Relaxed structures from a DFT study of Me-amd adsorbed on Si-terminated NiSi2(111)

They can include metastable forms and reference structures, such as a clean host or a free molecule. Learned potentials proposed many of the starting structures, and made any amorphous part.

A slab (C4H9N2Ni36Si72), relaxed in rev-vdW-DF2 with the first 54 atoms held:
123
Lattice="11.5344 0 0 -5.7672 9.9891 0 0 0 27.5" pbc="T T F"
Si 0 2.22 6
Si 3.845 2.22 6
Si 7.69 2.22 6
Si -1.922 5.55 6
Si 1.922 5.55 6
Si 5.767 5.55 6
Si -3.845 8.879 6
Si 0 8.879 6
Si 3.845 8.879 6
Ni 1.922 1.11 6.785
Ni 5.767 1.11 6.785
Ni 9.612 1.11 6.785
Ni 0 4.44 6.785
Ni 3.845 4.44 6.785
Ni 7.69 4.44 6.785
Ni -1.922 7.769 6.785
Ni 1.922 7.769 6.785
Ni 5.767 7.769 6.785
Si 0 0 7.57
Si 3.845 0 7.57
Si 7.69 0 7.57
Si -1.922 3.33 7.57
Si 1.922 3.33 7.57
Si 5.767 3.33 7.57
Si -3.845 6.659 7.57
Si 0 6.659 7.57
Si 3.845 6.659 7.57
Si 1.922 1.11 9.139
Si 5.767 1.11 9.139
Si 9.612 1.11 9.139
Si 0 4.44 9.139
Si 3.845 4.44 9.139
Si 7.69 4.44 9.139
Si -1.922 7.769 9.139
Si 1.922 7.769 9.139
Si 5.767 7.769 9.139
Ni 0 0 9.924
Ni 3.845 0 9.924
Ni 7.69 0 9.924
Ni -1.922 3.33 9.924
Ni 1.922 3.33 9.924
Ni 5.767 3.33 9.924
Ni -3.845 6.659 9.924
Ni 0 6.659 9.924
Ni 3.845 6.659 9.924
Si 0 2.22 10.709
Si 3.845 2.22 10.709
Si 7.69 2.22 10.709
Si -1.922 5.55 10.709
Si 1.922 5.55 10.709
Si 5.767 5.55 10.709
Si -3.845 8.879 10.709
Si 0 8.879 10.709
Si 3.845 8.879 10.709
Si -1.892 3.313 12.279
Si 1.953 3.302 12.276
Si 5.81 3.305 12.272
Si 0.029 6.643 12.272
Si 3.884 6.646 12.276
Si -3.805 6.658 12.27
Si -5.74 9.973 12.275
Si -1.902 9.956 12.27
Si 1.952 9.972 12.279
Ni 3.883 2.171 13.034
Ni 5.829 5.541 13.033
Ni 0.034 2.199 13.062
Ni 7.728 2.197 13.073
Ni -1.888 5.54 13.064
Ni 1.952 5.532 13.054
Ni -3.83 8.871 13.106
Ni 0.025 8.854 13.064
Ni 3.88 8.861 13.062
Si 3.898 4.409 13.736
Si 0.029 4.417 13.836
Si 1.957 7.755 13.837
Si 1.957 1.107 13.896
Si 5.806 1.08 13.852
Si 9.655 1.085 13.867
Si 7.735 4.421 13.852
Si 5.787 7.741 13.896
Si -1.901 7.757 13.867
Si 3.926 2.152 15.417
Si -1.861 5.541 15.447
Si 1.98 5.516 15.422
Si 5.867 5.513 15.417
Si 0.038 8.831 15.447
Si 0.036 2.193 15.463
Si 7.742 2.19 15.46
Si -3.847 8.88 15.495
Si 3.886 8.861 15.463
Ni 3.969 4.368 15.969
Ni 0.065 4.422 16.134
Ni 1.97 7.721 16.134
Ni 5.834 1.051 16.166
Ni 9.659 1.083 16.176
Ni 1.967 1.15 16.226
Ni 7.774 4.412 16.166
Ni 5.755 7.711 16.225
Ni -1.915 7.765 16.177
Si 3.882 0.002 16.895
Si -1.845 3.313 16.893
Si 5.817 3.301 16.881
Si 2.081 3.463 16.91
Si 3.809 6.456 16.91
Si 0.032 6.641 16.902
Si 7.706 6.627 16.895
Si 1.976 9.93 16.893
Si -5.723 9.964 16.938
N 2.235 3.983 18.697
N 3.44 6.062 18.697
H 0.797 2.475 18.919
H 4.036 8.058 18.92
C 2.922 4.973 19.306
C 1.514 3.018 19.552
C 3.921 7.166 19.552
H 2.189 2.269 19.997
H 4.906 6.95 19.996
H 0.946 3.53 20.34
H 3.195 7.405 20.342
C 3.104 4.867 20.801
H 3.144 3.82 21.117
H 4.034 5.352 21.116
H 2.273 5.35 21.341

A slab (C4H9N2Ni36Si72), relaxed in rev-vdW-DF2 with the first 54 atoms held:
123
Lattice="11.5344 0 0 -5.7672 9.9891 0 0 0 27.5" pbc="T T F"
Si 0 2.22 6
Si 3.845 2.22 6
Si 7.69 2.22 6
Si -1.922 5.55 6
Si 1.922 5.55 6
Si 5.767 5.55 6
Si -3.845 8.879 6
Si 0 8.879 6
Si 3.845 8.879 6
Ni 1.922 1.11 6.785
Ni 5.767 1.11 6.785
Ni 9.612 1.11 6.785
Ni 0 4.44 6.785
Ni 3.845 4.44 6.785
Ni 7.69 4.44 6.785
Ni -1.922 7.769 6.785
Ni 1.922 7.769 6.785
Ni 5.767 7.769 6.785
Si 0 0 7.57
Si 3.845 0 7.57
Si 7.69 0 7.57
Si -1.922 3.33 7.57
Si 1.922 3.33 7.57
Si 5.767 3.33 7.57
Si -3.845 6.659 7.57
Si 0 6.659 7.57
Si 3.845 6.659 7.57
Si 1.922 1.11 9.139
Si 5.767 1.11 9.139
Si 9.612 1.11 9.139
Si 0 4.44 9.139
Si 3.845 4.44 9.139
Si 7.69 4.44 9.139
Si -1.922 7.769 9.139
Si 1.922 7.769 9.139
Si 5.767 7.769 9.139
Ni 0 0 9.924
Ni 3.845 0 9.924
Ni 7.69 0 9.924
Ni -1.922 3.33 9.924
Ni 1.922 3.33 9.924
Ni 5.767 3.33 9.924
Ni -3.845 6.659 9.924
Ni 0 6.659 9.924
Ni 3.845 6.659 9.924
Si 0 2.22 10.709
Si 3.845 2.22 10.709
Si 7.69 2.22 10.709
Si -1.922 5.55 10.709
Si 1.922 5.55 10.709
Si 5.767 5.55 10.709
Si -3.845 8.879 10.709
Si 0 8.879 10.709
Si 3.845 8.879 10.709
Si 0.028 0 12.271
Si -1.876 3.295 12.271
Si 1.964 3.316 12.275
Si 5.804 3.311 12.279
Si -3.82 6.634 12.273
Si 0.035 6.631 12.276
Si 3.882 6.644 12.279
Si -1.896 9.977 12.275
Si 1.96 9.972 12.272
Ni -1.889 5.5 13.034
Ni -3.835 8.87 13.034
Ni 0.061 2.213 13.105
Ni 3.882 2.201 13.064
Ni 7.737 2.194 13.065
Ni 1.961 5.532 13.061
Ni 5.8 5.527 13.072
Ni 0.04 8.863 13.053
Ni 3.883 8.872 13.064
Si -1.901 7.739 13.737
Si 5.81 1.096 13.838
Si 1.968 7.748 13.833
Si 1.982 1.081 13.898
Si 9.668 1.099 13.867
Si 0.045 4.438 13.896
Si 3.879 4.416 13.864
Si 7.728 4.411 13.855
Si 5.799 7.751 13.853
Si 7.763 2.171 15.449
Si -1.892 5.482 15.418
Si -3.832 8.844 15.418
Si 0.055 8.846 15.421
Si 3.897 8.871 15.448
Si 0.111 2.221 15.496
Si 3.917 2.201 15.462
Si 1.999 5.524 15.46
Si 5.829 5.52 15.46
Ni -1.935 7.697 15.97
Ni 5.832 1.06 16.136
Ni 1.971 7.752 16.129
Ni 2.048 1.054 16.227
Ni 9.717 1.105 16.179
Ni 3.911 4.412 16.172
Ni 7.737 4.38 16.168
Ni 0.07 4.481 16.228
Ni 5.797 7.742 16.166
Si -1.848 3.333 16.897
Si 1.99 3.305 16.935
Si 5.823 3.27 16.895
Si -3.783 6.631 16.885
Si 3.878 6.643 16.892
Si -0.045 6.794 16.91
Si -1.775 9.786 16.91
Si -5.671 9.956 16.898
Si 2.002 9.97 16.9
N -0.196 7.319 18.696
N -1.408 9.394 18.698
H 3.746 1.398 18.914
H 1.249 5.817 18.91
C -0.877 8.313 19.306
C 0.539 6.362 19.548
C 3.878 0.511 19.551
H 2.9 0.29 20.009
H -0.127 5.616 20.009
H 4.611 0.763 20.33
H 1.118 6.882 20.324
C -1.036 8.22 20.805
H -1.063 7.176 21.13
H -1.963 8.702 21.13
H -0.199 8.713 21.328
